Relaxed crystal structures

Ba2NpMoO6 (I4/m), relaxed in r2SCAN:
{"group": "I4/m", "cell": {"a": 5.962, "c": 8.565}, "sites": [["Ba", "4d", 0, 0.5, 0.25], ["Np", "2a", 0, 0, 0], ["Mo", "2b", 0, 0, 0.5], ["O", "4e", 0, 0, 0.2571], ["O", "8h", 0.2379, 0.2857, 0]]}

Ba2CrSbO6 (P63/mmc), relaxed in r2SCAN:
{"group": "P6_3/mmc", "cell": {"a": 5.754, "c": 18.828}, "sites": [["Ba", "2a", 0, 0, 0], ["Ba", "2c", "1/3", "2/3", 0.25], ["Ba", "4f", "1/3", "2/3", 0.6416], ["Cr", "4e", 0, 0, 0.1837], ["Sb", "4f", "1/3", "2/3", 0.0632], ["O", "6g", 0.5, 0, 0], ["O", "6h", 0.8503, 0.7006, 0.25], ["O", "12k", 0.1702, 0.3404, 0.1208]]}

Ba2MnTiO6 (R-3m), relaxed in r2SCAN:
{"group": "R-3m", "cell": {"a": 5.687, "c": 27.794}, "sites": [["Ba", "6c", 0, 0, 0.1296], ["Ba", "6c", 0, 0, 0.2849], ["Mn", "3a", 0, 0, 0], ["Mn", "3b", 0, 0, 0.5], ["Ti", "6c", 0, 0, 0.407], ["O", "18h", 0.1486, 0.8514, 0.4567], ["O", "18h", 0.1628, 0.8372, 0.0389]]}
